Relaxed surfaces of Eu3Ru2H10 (P-4m2)

Miller indices refer to the conventional cell with roughly a = 5.4 Å, c = 6.8 Å. A slab's termination, or an adsorbate's site, needn't be the most stable one. Unless it was free, the lattice is the bulk crystal's, which may come from another functional.

A (101) slab (6 Eu, 20 H and 4 Ru atoms, net moment 41.4 μB), relaxed in RPBE with the first 15 atoms held:
30
Lattice="5.3821 0 0 0 8.9198 0 0 0 21.8979" pbc="T T F"
Ru 2.691 1.493 8.86
H 1.448 0.72 9.786
H 3.934 0.72 9.786
H 2.691 2.793 9.843
H 1.205 5.099 9.773
H 4.177 5.099 9.773
Eu 0 2.836 9.876
Eu 2.691 1.212 12.022
Eu 0 5.672 12.022
H 0 1.256 12.055
H 1.205 3.352 12.082
H 4.177 3.352 12.082
H 1.448 7.847 12.156
H 3.934 7.847 12.156
Ru 0 2.555 13.038
H 0 4.498 7.675
H 1.171 6.505 7.693
H 4.211 6.505 7.693
H 1.459 2.135 7.82
H 3.923 2.135 7.82
Eu 2.691 4.561 7.902
Eu 0 8.701 8.046
Ru 0 5.757 8.72
Ru 2.691 7.179 13.152
H 1.191 1.791 14.017
H 4.191 1.791 14.017
H 1.451 6.41 14.084
H 3.931 6.41 14.084
Eu 0 8.515 14.195
H 2.691 8.349 14.269

A (101) slab (6 Eu, 20 H and 4 Ru atoms, net moment 41.3 μB), relaxed in RPBE with the first 15 atoms held:
30
Lattice="5.3821 0 0 0 8.9198 0 0 0 21.8979" pbc="T T F"
H 0 4.498 6.425
H 1.171 6.505 6.443
H 4.211 6.505 6.443
H 1.459 2.135 6.57
H 3.923 2.135 6.57
Eu 2.691 4.561 6.652
Eu 0 8.701 6.796
Ru 0 5.757 7.47
Ru 2.691 1.493 7.61
H 1.448 0.72 8.536
H 3.934 0.72 8.536
H 1.205 5.099 8.523
H 4.177 5.099 8.523
Eu 0 2.836 8.626
H 2.691 2.793 8.593
H 0 1.288 10.62
Eu 2.691 1.185 10.785
Eu 0 5.659 10.834
H 1.214 3.354 10.858
H 4.168 3.354 10.858
H 1.403 7.901 10.97
H 3.979 7.901 10.97
Ru 0 2.455 11.722
Ru 2.691 7.172 11.9
H 1.188 1.671 12.686
H 4.194 1.671 12.686
H 1.463 6.357 12.802
H 3.919 6.357 12.802
Eu 0 8.467 12.969
H 2.691 8.252 13.103

A (101) slab (6 Eu, 20 H and 4 Ru atoms, net moment 41.4 μB), relaxed in RPBE with the first 15 atoms held:
30
Lattice="5.3821 0 0 0 8.9198 0 0 0 21.8979" pbc="T T F"
H 2.691 8.349 6.379
Eu 0 8.515 6.453
H 1.191 1.791 6.631
H 4.191 1.791 6.631
H 1.451 6.41 6.564
H 3.931 6.41 6.564
Ru 2.691 7.179 7.496
Ru 0 2.555 7.61
H 1.448 7.847 8.492
H 3.934 7.847 8.492
Eu 2.691 1.212 8.626
H 0 1.256 8.593
H 1.205 3.352 8.566
H 4.177 3.352 8.566
Eu 0 5.672 8.626
Eu 0 2.826 10.775
H 1.219 5.09 10.807
H 4.163 5.09 10.807
H 1.461 0.743 10.851
H 3.921 0.743 10.851
H 2.691 2.789 10.857
Ru 2.691 1.466 11.846
Ru 0 5.738 11.867
Eu 0 8.691 12.591
Eu 2.691 4.551 12.72
H 1.458 2.083 12.898
H 3.924 2.083 12.898
H 0 4.474 12.908
H 1.171 6.487 12.893
H 4.211 6.487 12.893

A (101) slab with H added as an adsorbate (6 Eu, 21 H and 4 Ru atoms, net moment 41 μB), relaxed in RPBE with the first 15 atoms held:
31
Lattice="5.3821 0 0 0 8.9198 0 0 0 21.8979" pbc="T T F"
H 2.691 8.349 6.379
Eu 0 8.515 6.453
H 1.191 1.791 6.631
H 4.191 1.791 6.631
H 1.451 6.41 6.564
H 3.931 6.41 6.564
Ru 2.691 7.179 7.496
Ru 0 2.555 7.61
H 1.448 7.847 8.492
H 3.934 7.847 8.492
Eu 2.691 1.212 8.626
H 0 1.256 8.593
H 1.205 3.352 8.566
H 4.177 3.352 8.566
Eu 0 5.672 8.626
Eu 0 2.814 10.764
H 2.691 2.852 10.782
H 1.218 5.105 10.761
H 4.163 5.104 10.761
H 1.457 0.724 10.908
H 3.925 0.724 10.908
Ru 0 5.755 11.821
Ru 2.691 1.496 11.875
Eu 2.691 4.557 12.646
Eu 0 8.72 12.687
H 0 4.483 12.832
H 1.457 2.197 12.863
H 3.925 2.197 12.863
H 1.161 6.486 12.854
H 4.22 6.486 12.853
H 2.691 0.155 12.952
